Relaxed structures from a DFT study of a Si vacancy near the interface of SiO2 on Si(001) (model 3)

They can include metastable forms and reference structures, such as a clean host or a free molecule. Learned potentials proposed many of the starting structures, and made any amorphous part.

A periodic cell (H6O69Si132, charge +1, net moment 1 μB), relaxed in r2SCAN:
207
Lattice="10.8886 0 0 0 10.8886 0 0.5359 0.1607 30.0152" pbc="T T T"
O 2.809 8.179 0.167
O 8.318 2.693 0.258
Si 4.392 4.102 0.636
Si 1.651 7.089 0.612
Si 3.927 9.304 0.633
Si 1.275 1.275 0.732
Si 7.242 1.553 0.777
Si 9.436 3.757 0.842
Si 7.441 7.371 0.777
Si 9.131 9.097 0.753
Si 2.808 5.4 1.862
Si 2.822 0.021 1.982
Si 8.324 5.511 1.968
Si 0.083 8.2 1.973
Si 5.567 8.2 1.963
Si 5.671 2.766 2.059
Si 8.291 10.84 2.117
Si 10.921 2.593 2.21
Si 4.221 1.38 3.328
Si 1.475 4.08 3.337
Si 4.199 6.755 3.283
Si 6.982 4.161 3.397
Si 9.708 6.784 3.382
Si 1.441 9.556 3.358
Si 6.835 9.556 3.424
Si 9.614 1.247 3.564
Si 2.848 2.729 4.696
Si 5.559 5.459 4.724
Si 2.822 8.149 4.664
Si 8.278 8.153 4.707
Si 5.524 0.039 4.768
Si 8.283 2.757 4.786
Si 0.15 5.437 4.755
Si 0.137 10.804 4.859
Si 1.49 1.369 6.093
Si 6.907 1.394 6.109
Si 4.211 4.087 6.067
Si 9.67 4.117 6.141
Si 1.476 6.808 6.12
Si 6.924 6.822 6.096
Si 4.158 9.52 6.06
Si 9.615 9.435 6.178
Si 5.555 2.745 7.45
Si 2.879 5.46 7.436
Si 5.543 8.187 7.425
Si 2.828 10.882 7.438
Si 8.287 10.909 7.446
Si 11.017 2.718 7.46
Si 8.255 5.458 7.479
Si 10.996 8.101 7.575
Si 4.194 1.371 8.762
Si 9.652 1.364 8.829
Si 1.498 4.103 8.763
Si 6.929 4.09 8.813
Si 4.221 6.824 8.821
Si 1.476 9.526 8.817
Si 6.922 9.536 8.768
Si 11.048 5.487 10.105
Si 8.322 8.132 10.055
Si 2.872 2.74 10.172
Si 8.29 2.74 10.178
Si 5.59 5.454 10.166
Si 2.862 8.201 10.175
Si 5.555 10.938 10.157
Si 11.028 10.893 10.173
Si 9.652 9.469 11.446
Si 1.522 1.368 11.509
Si 6.888 1.404 11.535
Si 4.247 4.093 11.531
Si 9.668 4.148 11.48
Si 1.502 6.8 11.495
Si 7 6.798 11.482
Si 4.208 9.597 11.519
Si 11.073 2.754 12.822
Si 10.968 8.094 12.829
Si 5.617 8.234 12.787
Si 8.223 10.831 12.777
Si 2.911 5.453 12.879
Si 8.332 5.464 12.913
Si 2.861 10.937 12.943
Si 5.569 2.778 12.982
Si 9.61 1.332 14.019
Si 1.443 9.445 14.116
Si 1.567 4.072 14.221
Si 4.306 6.896 14.178
Si 6.911 9.525 14.246
Si 6.978 4.165 14.333
Si 9.671 6.799 14.328
Si 4.21 1.415 14.376
Si 10.893 10.772 15.36
Si 8.389 2.674 15.507
Si 2.834 8.18 15.499
Si 11.106 5.397 15.59
Si 5.777 5.767 15.642
Si 8.271 8.194 15.645
Si 5.593 10.904 15.665
Si 3.052 2.979 15.757
O 1.07 0.899 16.081
Si 10.115 3.646 16.773
Si 7.276 1.16 16.915
Si 4.229 4.636 16.862
Si 1.802 6.571 16.882
Si 4.011 9.635 16.878
Si 9.415 9.77 16.895
Si 0.826 2.008 17.241
O 2.34 2.613 17.242
Si 6.917 7.139 17.259
O 3.024 5.617 17.412
O 8.357 10.917 17.421
H 3.092 10.579 17.574
O 5.027 4.017 18.134
H 9.688 4.022 18.131
O 6.762 2.01 18.206
O 1.087 7.226 18.185
O 10.019 9.014 18.216
Si 5.377 8.545 18.388
O 11.194 1.206 18.542
Si 6.321 3.414 18.884
O 7.565 4.464 18.895
O 9.565 6.455 18.928
Si 10.63 7.69 18.945
Si 7.995 6.028 19.135
O 5.989 9.829 19.228
O 4.77 7.519 19.522
Si 10.923 1.229 20.138
O 5.856 3.126 20.384
O 11.053 8.125 20.44
O 9.334 1.17 20.502
O 4.674 0.795 20.746
O 0.679 2.6 20.662
O 7.733 6.318 20.722
Si 5.656 10.405 20.719
O 0.708 10.767 20.743
O 3.266 2.966 21
Si 4.565 7.665 21.135
Si 4.725 2.343 21.231
O 1.594 4.96 21.407
Si 10.943 9.43 21.395
O 7.044 10.883 21.364
O 3.043 7.254 21.483
O 4.92 9.202 21.527
Si 8.602 0.241 21.628
Si 1.792 3.341 21.564
O 9.36 9.699 21.636
O 5.529 6.683 21.971
Si 7.021 6.104 22.175
Si 2.338 6.066 22.327
O 6.986 4.545 22.633
O 5.216 2.515 22.765
O 0.793 9.155 22.794
O 8.753 0.945 23.065
O 1.535 2.804 23.062
O 3.483 5.238 23.118
O 1.357 6.689 23.442
O 7.728 6.949 23.363
Si 6.209 3.49 23.602
H 1.984 3.208 23.812
Si 0.673 8.053 23.967
O 10.029 7.729 24.273
O 7.214 2.552 24.448
Si 8.089 1.192 24.51
O 5.345 4.349 24.67
Si 3.922 5.104 24.658
Si 8.588 7.204 24.711
O 7.177 10.79 24.925
O 2.751 4.184 25.317
O 4.036 6.556 25.345
O 1.364 8.611 25.299
O 9.311 1.413 25.546
O 8.724 5.803 25.533
O 7.952 8.351 25.673
O 5.432 8.812 25.73
Si 6.878 9.54 25.923
H 2.825 10.596 25.884
O 0.751 2.676 26.162
Si 4.536 7.647 26.433
Si 2.144 9.429 26.452
Si 2.03 3.55 26.616
Si 10.151 2.221 26.654
O 9.351 3.595 27.004
Si 8.961 5.173 27.006
O 3.246 8.391 27.077
O 3.107 2.599 27.354
O 5.279 4.137 27.434
O 6.924 10.163 27.43
O 5.392 6.822 27.548
O 1.624 4.768 27.591
O 1.091 9.943 27.577
O 10.169 6.007 27.729
O 5.37 1.429 27.755
O 7.593 5.346 27.845
O 10.354 1.186 27.895
Si 4.56 2.801 28.023
Si 6.01 5.432 28.107
Si 6.149 0.21 28.496
Si 0.575 5.503 28.569
Si 11.019 10.759 28.586
O 9.904 9.741 29.199
O 1.371 6.705 29.306
O 5.095 10.173 29.315
H 7.682 7.297 29.361
O 7.21 0.9 29.5
O 4.408 3.092 29.616
O 10.931 4.418 29.64
O 5.75 5.348 29.718
H 2.336 2.391 29.77
O 0.947 0.326 29.906

A periodic cell (H6O69Si132, charge +1, net moment 1 μB), relaxed in r2SCAN:
207
Lattice="10.8886 0 0 0 10.8886 0 0.5359 0.1607 30.0152" pbc="T T T"
O 2.818 8.212 0.17
O 8.325 2.725 0.26
Si 4.411 4.133 0.645
Si 1.664 7.119 0.616
Si 3.937 9.337 0.63
Si 1.29 1.317 0.729
Si 7.254 1.584 0.788
Si 9.439 3.795 0.841
Si 7.466 7.417 0.782
Si 9.152 9.148 0.777
Si 2.828 5.434 1.875
Si 2.838 0.062 1.975
Si 8.335 5.549 1.975
Si 0.099 8.232 1.98
Si 5.587 8.239 1.955
Si 5.691 2.803 2.075
Si 8.31 10.896 2.147
Si 0.042 2.637 2.203
Si 4.233 1.415 3.331
Si 1.482 4.113 3.344
Si 4.241 6.792 3.281
Si 1.458 9.596 3.348
Si 7 4.201 3.418
Si 9.721 6.817 3.389
Si 6.845 9.593 3.427
Si 9.628 1.336 3.593
Si 2.857 8.187 4.633
Si 2.858 2.761 4.7
Si 8.282 8.184 4.708
Si 5.539 0.078 4.771
Si 0.157 5.469 4.769
Si 5.586 5.496 4.751
Si 0.15 10.858 4.836
Si 8.305 2.848 4.855
Si 4.159 9.562 6.047
Si 1.493 1.406 6.093
Si 6.926 1.424 6.12
Si 4.226 4.111 6.075
Si 1.53 6.839 6.072
Si 6.945 6.866 6.135
Si 9.632 9.49 6.135
Si 9.671 4.247 6.253
Si 2.879 5.474 7.436
Si 0.176 8.171 7.447
Si 5.517 8.216 7.416
Si 2.839 10.919 7.436
Si 8.281 10.902 7.45
Si 11.001 2.733 7.468
Si 5.585 2.781 7.458
Si 8.309 5.681 7.696
Si 4.227 1.381 8.76
Si 9.646 1.354 8.828
Si 1.522 4.073 8.76
Si 6.949 4.132 8.836
Si 4.223 6.821 8.821
Si 1.491 9.538 8.794
Si 6.919 9.508 8.771
Si 8.295 7.897 9.877
Si 5.554 10.905 10.15
Si 2.869 2.692 10.179
Si 8.271 2.713 10.181
Si 0.23 5.319 10.234
Si 5.552 5.425 10.188
Si 2.847 8.185 10.161
Si 10.995 10.84 10.157
Si 9.602 9.331 11.33
Si 1.497 1.315 11.497
Si 6.877 1.365 11.535
Si 4.222 4.051 11.54
Si 9.639 4.073 11.532
Si 1.508 6.78 11.508
Si 6.969 6.77 11.48
Si 4.194 9.571 11.514
Si 8.219 10.736 12.709
Si 11.069 2.683 12.845
Si 10.932 8.057 12.804
Si 5.598 8.199 12.783
Si 2.901 5.414 12.894
Si 8.303 5.436 12.918
Si 2.843 10.9 12.938
Si 5.557 2.738 12.982
Si 9.588 1.242 13.989
Si 1.417 9.405 14.099
Si 1.548 4.037 14.227
Si 4.295 6.866 14.182
Si 6.897 9.494 14.23
Si 6.958 4.126 14.333
Si 9.653 6.766 14.323
Si 4.191 1.383 14.372
Si 10.877 10.723 15.36
Si 8.373 2.611 15.468
Si 2.81 8.143 15.49
Si 11.083 5.364 15.592
Si 5.764 5.734 15.647
Si 8.254 8.167 15.637
Si 5.58 10.871 15.653
Si 3.042 2.949 15.758
O 1.049 0.863 16.07
Si 10.088 3.596 16.744
Si 7.26 1.127 16.906
Si 4.214 4.607 16.869
Si 1.783 6.54 16.883
Si 3.992 9.603 16.863
Si 9.396 9.736 16.896
Si 0.808 1.974 17.228
O 2.323 2.577 17.236
Si 6.904 7.118 17.257
O 3.006 5.587 17.413
O 8.339 10.885 17.42
H 3.079 10.555 17.555
O 5.01 3.992 18.145
H 9.622 3.958 18.094
O 6.757 1.997 18.188
O 1.075 7.203 18.185
O 9.996 8.982 18.22
Si 5.36 8.527 18.382
O 11.183 1.182 18.537
Si 6.313 3.392 18.882
O 7.551 4.449 18.9
O 9.56 6.422 18.927
Si 10.618 7.663 18.948
Si 7.986 6.01 19.135
O 5.964 9.818 19.221
O 4.755 7.503 19.519
Si 10.924 1.211 20.135
O 5.86 3.093 20.384
O 11.04 8.103 20.442
O 9.335 1.156 20.5
O 0.687 2.578 20.66
O 7.728 6.315 20.72
Si 5.651 10.387 20.718
O 0.707 10.746 20.735
O 4.667 0.775 20.765
O 3.271 2.955 21.011
Si 4.556 7.648 21.133
Si 4.727 2.325 21.24
O 7.046 10.865 21.349
O 1.592 4.944 21.412
Si 10.94 9.413 21.393
O 3.033 7.244 21.483
O 4.923 9.181 21.529
Si 8.6 0.23 21.626
Si 1.792 3.325 21.567
O 9.361 9.69 21.645
O 5.519 6.66 21.963
Si 7.015 6.099 22.172
Si 2.33 6.055 22.33
O 6.992 4.54 22.627
O 5.224 2.508 22.772
O 0.799 9.144 22.789
O 8.746 0.947 23.057
O 1.533 2.792 23.067
O 3.481 5.237 23.123
O 1.346 6.676 23.443
O 7.709 6.952 23.363
Si 6.216 3.491 23.602
H 1.981 3.202 23.814
Si 0.666 8.045 23.965
O 10.016 7.734 24.255
Si 8.103 1.204 24.509
O 7.225 2.562 24.452
O 5.354 4.356 24.667
Si 3.934 5.116 24.66
Si 8.579 7.211 24.706
O 7.193 10.804 24.935
O 2.766 4.204 25.33
O 4.062 6.573 25.336
O 1.349 8.599 25.303
O 9.334 1.436 25.532
O 8.72 5.813 25.53
O 7.95 8.359 25.672
O 5.436 8.842 25.743
Si 6.888 9.557 25.933
H 2.813 10.59 25.861
O 0.768 2.699 26.173
Si 4.544 7.665 26.433
Si 2.136 9.428 26.445
Si 2.048 3.571 26.63
Si 10.164 2.243 26.65
O 9.36 3.614 27.001
Si 8.973 5.193 27.004
O 3.243 8.394 27.07
O 3.127 2.62 27.368
O 5.296 4.163 27.44
O 6.945 10.183 27.438
O 5.405 6.845 27.548
O 1.645 4.789 27.605
O 1.09 9.953 27.572
O 10.19 6.031 27.709
O 5.399 1.458 27.76
O 10.36 1.205 27.89
O 7.612 5.372 27.857
Si 4.583 2.826 28.033
Si 6.027 5.459 28.113
Si 6.169 0.234 28.502
Si 0.587 5.533 28.567
Si 11.035 10.787 28.583
O 9.921 9.784 29.22
O 1.382 6.733 29.311
O 5.104 10.198 29.308
H 7.722 7.342 29.363
O 7.222 0.916 29.519
O 4.438 3.116 29.627
O 10.926 4.456 29.635
O 5.764 5.38 29.724
H 2.346 2.454 29.783
O 0.985 0.366 29.885

A periodic cell (H6O69Si132, charge +1, net moment 1 μB), relaxed in r2SCAN:
207
Lattice="10.8886 0 0 0 10.8886 0 0.5359 0.1607 30.0152" pbc="T T T"
O 2.82 8.212 0.175
O 8.321 2.721 0.271
Si 4.415 4.124 0.638
Si 1.664 7.123 0.623
Si 3.942 9.334 0.638
Si 1.297 1.307 0.722
Si 7.252 1.575 0.789
Si 7.469 7.395 0.784
Si 9.158 9.12 0.763
Si 9.437 3.789 0.851
Si 2.828 5.426 1.861
Si 2.842 0.061 1.986
Si 8.331 5.538 1.996
Si 0.108 8.245 2.002
Si 5.59 8.225 1.956
Si 5.684 2.793 2.08
Si 8.312 10.861 2.12
Si 0.051 2.626 2.196
Si 1.496 4.103 3.334
Si 4.229 6.785 3.275
Si 4.232 1.412 3.353
Si 6.989 4.184 3.432
Si 9.734 6.811 3.393
Si 1.468 9.621 3.388
Si 6.849 9.583 3.424
Si 9.632 1.284 3.548
Si 2.866 8.184 4.65
Si 2.855 2.767 4.726
Si 8.301 8.185 4.706
Si 5.544 0.063 4.781
Si 8.307 2.759 4.794
Si 0.177 5.453 4.756
Si 5.552 5.49 4.756
Si 0.165 10.912 4.888
Si 6.92 1.414 6.13
Si 4.194 4.117 6.117
Si 9.707 4.099 6.131
Si 1.543 6.832 6.074
Si 6.936 6.862 6.091
Si 9.627 9.524 6.133
Si 4.178 9.553 6.074
Si 1.5 1.48 6.192
Si 8.29 5.428 7.444
Si 5.58 8.224 7.442
Si 8.307 0.046 7.479
Si 5.557 2.764 7.474
Si 2.858 5.503 7.511
Si 0.173 8.16 7.456
Si 2.837 10.917 7.461
Si 0.161 2.878 7.635
Si 9.58 6.882 8.713
Si 4.179 1.41 8.797
Si 6.938 4.092 8.835
Si 4.263 6.851 8.821
Si 1.491 9.543 8.822
Si 6.908 9.59 8.81
Si 9.672 1.393 8.86
Si 1.488 4.348 9.064
Si 8.27 2.712 10.206
Si 2.856 2.773 10.221
Si 5.594 5.454 10.185
Si 2.837 8.149 10.163
Si 8.271 8.158 10.158
Si 5.512 10.934 10.186
Si 11.02 10.877 10.191
Si 1.49 6.549 11.269
Si 1.519 1.346 11.532
Si 9.648 9.469 11.499
Si 4.169 9.558 11.529
Si 6.874 1.364 11.562
Si 9.623 4.049 11.555
Si 4.287 4.06 11.567
Si 6.951 6.799 11.55
Si 10.968 7.919 12.697
Si 11.062 2.714 12.849
Si 2.888 5.413 12.844
Si 5.567 8.207 12.821
Si 8.222 10.807 12.814
Si 8.311 5.426 12.921
Si 5.58 2.731 13.011
Si 2.834 10.885 12.951
Si 1.412 9.326 14.043
Si 9.588 1.305 14.053
Si 1.567 4.038 14.22
Si 4.254 6.869 14.185
Si 9.674 6.744 14.312
Si 6.886 9.496 14.262
Si 4.199 1.366 14.38
Si 6.964 4.126 14.361
Si 10.869 10.684 15.323
Si 8.377 2.647 15.54
Si 2.792 8.138 15.509
Si 11.099 5.347 15.597
Si 5.745 5.735 15.638
Si 8.261 8.146 15.624
Si 3.051 2.935 15.743
Si 5.575 10.867 15.685
O 1.074 0.777 16.058
Si 10.129 3.581 16.78
Si 7.266 1.113 16.931
Si 4.217 4.589 16.866
Si 1.786 6.522 16.896
Si 3.983 9.595 16.881
Si 9.402 9.711 16.885
Si 0.827 1.911 17.201
O 2.336 2.526 17.212
Si 6.906 7.099 17.245
O 3.009 5.563 17.422
O 8.354 10.867 17.413
H 3.077 10.532 17.602
O 5.027 3.963 18.127
O 6.764 1.957 18.233
H 9.752 3.95 18.159
O 1.081 7.173 18.207
O 10.011 8.964 18.208
Si 5.37 8.513 18.378
O 11.199 1.142 18.523
Si 6.323 3.373 18.886
O 7.568 4.423 18.881
O 9.556 6.413 18.927
Si 10.62 7.647 18.951
Si 7.985 5.988 19.125
O 5.976 9.805 19.213
O 4.775 7.486 19.52
Si 10.937 1.191 20.12
O 5.86 3.11 20.392
O 11.032 8.092 20.447
O 9.349 1.145 20.493
O 0.703 2.563 20.635
O 7.718 6.286 20.711
Si 5.66 10.381 20.708
O 0.718 10.731 20.735
O 4.682 0.774 20.751
O 3.277 2.944 21.021
Si 4.565 7.641 21.131
Si 4.736 2.319 21.241
O 7.056 10.858 21.339
O 1.597 4.934 21.4
Si 10.946 9.403 21.396
O 3.041 7.235 21.477
O 4.927 9.178 21.52
Si 8.609 0.228 21.622
Si 1.792 3.314 21.557
O 9.369 9.688 21.657
O 5.524 6.66 21.973
Si 7.018 6.087 22.171
Si 2.336 6.044 22.32
O 6.99 4.531 22.638
O 5.236 2.487 22.774
O 0.808 9.133 22.79
O 8.743 0.952 23.052
O 1.513 2.787 23.056
O 3.482 5.225 23.118
O 1.351 6.664 23.434
O 7.725 6.942 23.354
Si 6.216 3.478 23.609
H 1.952 3.201 23.806
Si 0.676 8.032 23.962
O 10.027 7.723 24.26
Si 8.109 1.199 24.509
O 7.227 2.556 24.466
O 5.343 4.336 24.671
Si 3.932 5.11 24.656
Si 8.587 7.2 24.701
O 7.206 10.796 24.938
O 2.754 4.216 25.335
O 4.072 6.568 25.327
O 1.362 8.583 25.301
O 9.345 1.43 25.528
O 8.724 5.8 25.525
O 7.957 8.347 25.669
O 5.444 8.834 25.74
H 2.827 10.576 25.849
Si 6.897 9.547 25.932
O 0.772 2.699 26.183
Si 4.553 7.656 26.428
Si 2.149 9.418 26.438
Si 2.051 3.573 26.637
Si 10.168 2.235 26.653
O 9.362 3.604 27.005
Si 8.979 5.184 27
O 3.254 8.385 27.069
O 3.135 2.618 27.36
O 5.311 4.152 27.437
O 6.948 10.17 27.441
O 5.411 6.834 27.544
O 1.654 4.782 27.63
O 1.106 9.952 27.564
O 10.198 6.025 27.698
O 5.399 1.445 27.752
O 10.363 1.192 27.89
O 7.622 5.369 27.855
Si 4.591 2.817 28.025
Si 6.037 5.449 28.11
Si 6.171 0.226 28.499
Si 0.587 5.535 28.574
Si 11.044 10.773 28.579
O 9.937 9.756 29.208
O 1.368 6.742 29.323
O 5.108 10.197 29.316
H 7.722 7.31 29.368
O 7.223 0.918 29.513
O 4.445 3.106 29.62
O 10.912 4.466 29.644
O 5.774 5.369 29.721
H 2.357 2.432 29.768
O 0.988 0.352 29.886

A periodic cell (H6O69Si132, charge +2), relaxed in r2SCAN:
207
Lattice="10.8886 0 0 0 10.8886 0 0.5359 0.1607 30.0152" pbc="T T T"
O 2.816 8.196 0.161
O 8.326 2.707 0.255
Si 4.408 4.113 0.621
Si 1.666 7.101 0.599
Si 3.936 9.32 0.612
Si 1.285 1.288 0.713
Si 9.144 9.118 0.743
Si 7.253 1.566 0.769
Si 9.442 3.772 0.832
Si 7.457 7.391 0.758
Si 2.833 5.414 1.858
Si 5.582 8.22 1.934
Si 2.838 0.041 1.965
Si 8.328 5.527 1.958
Si 0.094 8.213 1.956
Si 5.684 2.781 2.055
Si 8.305 10.861 2.115
Si 0.051 2.606 2.198
Si 4.229 1.399 3.321
Si 1.492 4.092 3.322
Si 4.24 6.772 3.269
Si 1.455 9.568 3.331
Si 6.996 4.178 3.395
Si 9.718 6.8 3.361
Si 6.83 9.581 3.401
Si 9.621 1.284 3.56
Si 2.864 8.177 4.62
Si 2.862 2.745 4.694
Si 0.157 5.445 4.724
Si 5.587 5.471 4.739
Si 8.266 8.167 4.662
Si 5.533 0.062 4.761
Si 8.292 2.789 4.8
Si 0.169 10.832 4.829
Si 1.5 1.387 6.092
Si 6.906 1.423 6.11
Si 4.215 4.111 6.074
Si 1.52 6.804 6.052
Si 6.95 6.862 6.112
Si 4.165 9.54 6.05
Si 9.558 9.506 6.102
Si 9.696 4.158 6.16
Si 0.21 8.27 7.32
Si 2.871 5.473 7.446
Si 5.534 8.203 7.425
Si 2.842 10.903 7.432
Si 8.265 0.041 7.456
Si 11.015 2.717 7.462
Si 5.576 2.787 7.456
Si 8.321 5.538 7.518
Si 4.214 1.389 8.769
Si 9.645 1.368 8.831
Si 1.501 4.086 8.768
Si 6.965 4.135 8.837
Si 4.22 6.828 8.821
Si 1.474 9.54 8.821
Si 6.907 9.539 8.779
Si 8.27 8.089 10.051
Si 2.867 2.721 10.183
Si 8.275 2.724 10.193
Si 11.064 5.354 10.206
Si 5.572 5.451 10.18
Si 2.841 8.181 10.171
Si 5.539 10.93 10.167
Si 11.001 10.88 10.175
Si 9.631 9.431 11.432
Si 1.509 1.345 11.513
Si 6.87 1.389 11.547
Si 4.234 4.078 11.54
Si 9.638 4.087 11.545
Si 1.481 6.787 11.505
Si 6.971 6.783 11.512
Si 4.185 9.582 11.521
Si 10.944 8.075 12.836
Si 5.59 8.223 12.802
Si 8.206 10.802 12.771
Si 11.071 2.707 12.861
Si 2.896 5.434 12.89
Si 8.311 5.45 12.94
Si 5.556 2.765 12.994
Si 2.845 10.918 12.952
Si 9.591 1.29 14.033
Si 1.427 9.424 14.123
Si 1.556 4.056 14.237
Si 4.289 6.879 14.193
Si 9.657 6.784 14.345
Si 6.895 9.511 14.254
Si 4.197 1.4 14.383
Si 6.958 4.146 14.353
Si 10.882 10.745 15.378
Si 8.376 2.65 15.512
Si 2.818 8.163 15.509
Si 11.091 5.379 15.605
Si 5.763 5.755 15.656
Si 8.257 8.183 15.654
Si 5.578 10.89 15.674
Si 3.048 2.965 15.771
O 1.06 0.888 16.07
Si 10.103 3.622 16.779
Si 7.259 1.144 16.928
Si 4.218 4.624 16.883
Si 1.787 6.557 16.898
Si 3.995 9.621 16.886
Si 9.401 9.754 16.916
Si 0.818 1.986 17.245
O 2.332 2.592 17.247
Si 6.908 7.129 17.27
O 3.008 5.601 17.422
O 8.342 10.903 17.428
H 3.074 10.57 17.569
H 9.664 3.995 18.134
O 6.747 2.003 18.209
O 5.017 4.008 18.151
O 1.074 7.22 18.192
O 9.998 8.996 18.233
Si 5.367 8.538 18.399
O 11.184 1.175 18.535
Si 6.313 3.404 18.9
O 7.558 4.454 18.896
O 9.56 6.436 18.93
Si 10.619 7.676 18.964
Si 7.99 6.013 19.146
O 5.974 9.828 19.228
O 4.764 7.507 19.526
Si 10.926 1.213 20.138
O 5.857 3.113 20.398
O 9.338 1.159 20.501
O 11.044 8.111 20.455
O 0.69 2.588 20.641
O 7.727 6.313 20.726
Si 5.655 10.396 20.728
O 0.713 10.752 20.742
O 4.672 0.785 20.762
O 3.269 2.958 21.013
Si 4.56 7.653 21.142
Si 4.725 2.332 21.249
O 1.592 4.951 21.401
Si 10.946 9.422 21.407
O 7.05 10.872 21.358
O 3.036 7.248 21.483
O 4.926 9.188 21.532
Si 8.605 0.237 21.632
Si 1.788 3.332 21.56
O 9.366 9.697 21.654
O 5.522 6.666 21.971
Si 7.016 6.096 22.181
Si 2.332 6.056 22.324
O 6.991 4.537 22.634
O 5.222 2.505 22.78
O 0.806 9.149 22.8
O 8.75 0.957 23.061
O 1.514 2.798 23.056
O 3.481 5.233 23.116
O 1.35 6.675 23.441
O 7.718 6.947 23.366
Si 6.215 3.488 23.609
H 1.968 3.199 23.804
Si 0.673 8.042 23.968
O 10.024 7.73 24.26
Si 8.097 1.198 24.51
O 7.221 2.558 24.464
O 5.351 4.355 24.671
Si 3.929 5.109 24.653
Si 8.588 7.204 24.706
O 7.19 10.793 24.926
O 2.762 4.192 25.32
O 4.049 6.563 25.338
O 1.357 8.588 25.309
O 9.323 1.417 25.544
O 8.732 5.803 25.53
O 7.956 8.348 25.675
O 5.439 8.826 25.73
Si 6.889 9.543 25.919
H 2.82 10.587 25.857
O 0.765 2.678 26.161
Si 4.544 7.655 26.425
Si 2.147 9.423 26.441
Si 10.163 2.228 26.647
Si 2.044 3.551 26.612
O 9.366 3.601 27.007
Si 8.973 5.178 27
O 3.254 8.394 27.075
O 3.122 2.601 27.355
O 5.291 4.149 27.434
O 6.943 10.166 27.429
O 5.404 6.834 27.544
O 1.64 4.764 27.599
O 1.105 9.947 27.576
O 5.397 1.445 27.749
O 10.182 6.013 27.727
O 10.367 1.198 27.896
O 7.61 5.355 27.851
Si 4.577 2.81 28.015
Si 6.025 5.445 28.098
Si 6.167 0.219 28.483
Si 0.589 5.51 28.559
Si 11.033 10.77 28.572
O 9.913 9.758 29.194
O 1.387 6.71 29.303
H 7.705 7.313 29.342
O 5.102 10.191 29.302
O 7.22 0.899 29.507
O 4.428 3.096 29.614
O 10.945 4.437 29.648
O 5.764 5.363 29.714
H 2.345 2.41 29.757
O 0.959 0.331 29.903
